Relaxed surfaces of Zr5B8PbCd2 (P3m1)

Miller indices refer to the conventional cell with roughly a = 3.2 Å, c = 24.5 Å. A slab's termination, or an adsorbate's site, needn't be the most stable one. Unless it was free, the lattice is the bulk crystal's, which may come from another functional.

A (11-22) slab (56 B, 14 Cd, 7 Pb and 35 Zr atoms), relaxed in r2SCAN with the first 42 atoms held:
112
Lattice="5.5399 0 0 0 24.6502 0 0 0 26.3338" pbc="T T F"
Zr 0 20.315 11.122
Pb 0.923 8.89 11.24
B 1.847 22.068 11.352
B 3.693 22.066 11.352
Cd 0.923 11.79 11.62
Zr 0 23.822 11.581
B 1.847 0.928 11.811
B 3.693 0.926 11.811
Cd 4.617 14.159 11.93
Zr 0 2.679 12.04
B 1.847 4.439 12.271
B 3.693 4.431 12.27
Zr 2.77 16.661 12.257
Zr 0 6.123 12.491
B 0.923 18.347 12.478
B 4.617 18.353 12.479
Zr 2.77 20.107 12.708
Pb 3.693 8.682 12.826
B 0.923 21.859 12.937
B 4.617 21.861 12.938
Cd 3.693 11.583 13.205
Zr 2.77 23.615 13.167
B 0.923 0.718 13.397
B 4.617 0.72 13.397
Cd 1.847 13.952 13.515
Zr 2.77 2.472 13.626
Zr 0 16.454 13.843
B 0.923 4.224 13.855
B 4.617 4.232 13.856
Zr 2.77 5.915 14.077
B 1.847 18.145 14.064
B 3.693 18.139 14.063
Zr 0 19.899 14.294
Pb 0.923 8.475 14.412
B 1.847 21.653 14.523
B 3.693 21.651 14.523
Cd 0.923 11.375 14.791
Zr 0 23.407 14.753
B 1.847 0.513 14.983
B 3.693 0.511 14.982
Cd 4.617 13.744 15.101
Zr 0 2.264 15.212
Zr 5.503 17.597 7.46
Pb 0.956 9.14 7.822
B 1.873 18.971 7.805
B 3.658 18.982 7.799
Zr 5.538 20.791 7.947
B 1.907 22.474 8.302
B 3.634 22.473 8.3
Zr -0.001 24.243 8.377
Cd 0.585 12.028 8.497
Cd 4.662 14.628 8.714
B 1.911 1.318 8.763
B 3.628 1.314 8.763
Zr 5.537 3.066 8.84
Zr 0.008 6.301 9.133
Zr 2.766 17.136 9.075
B 1.88 4.805 9.164
B 3.669 4.803 9.17
B 0.911 18.821 9.317
B 4.618 18.831 9.321
Pb 3.715 8.987 9.356
Zr 2.765 20.531 9.52
Cd 3.447 11.948 9.736
B 0.909 22.302 9.764
B 4.629 22.301 9.765
Zr 2.77 24.029 9.993
B 0.909 1.12 10.213
B 4.629 1.119 10.214
Cd 1.817 14.354 10.17
Zr 2.771 2.889 10.44
Zr 0.002 16.905 10.641
B 0.92 4.607 10.68
B 4.629 4.62 10.683
Zr 2.776 6.308 10.822
B 1.842 18.56 10.899
B 3.691 18.558 10.897
B 1.847 4.02 15.448
B 3.698 4.01 15.443
Zr 2.768 16.276 15.475
B 0.912 17.959 15.647
B 4.626 17.969 15.65
Zr 5.538 5.672 15.718
Zr 2.768 19.684 15.893
B 0.91 21.457 16.119
B 4.63 21.457 16.119
Zr 2.769 23.191 16.337
Cd 3.631 11.121 16.396
Pb 3.604 8.191 16.533
B 0.911 0.267 16.565
B 4.629 0.267 16.567
Zr 2.772 2.026 16.81
B 0.914 3.728 17.028
B 4.624 3.735 17.032
Cd 2.151 13.66 17.149
Zr 0 16.271 17.173
B 1.878 17.751 17.152
B 3.666 17.755 17.157
Zr 2.768 5.391 17.294
Zr 0 19.515 17.488
B 1.911 21.25 17.57
B 3.63 21.249 17.57
Cd 0.909 10.571 17.7
B 1.902 0.083 18.033
B 3.634 0.083 18.033
Cd 5.013 13.161 18.039
Zr 0 22.978 17.955
Pb 0.883 7.706 18.313
Zr 0.002 1.74 18.396
B 3.649 3.534 18.549
B 1.877 3.534 18.55
Zr 0.018 4.878 18.959
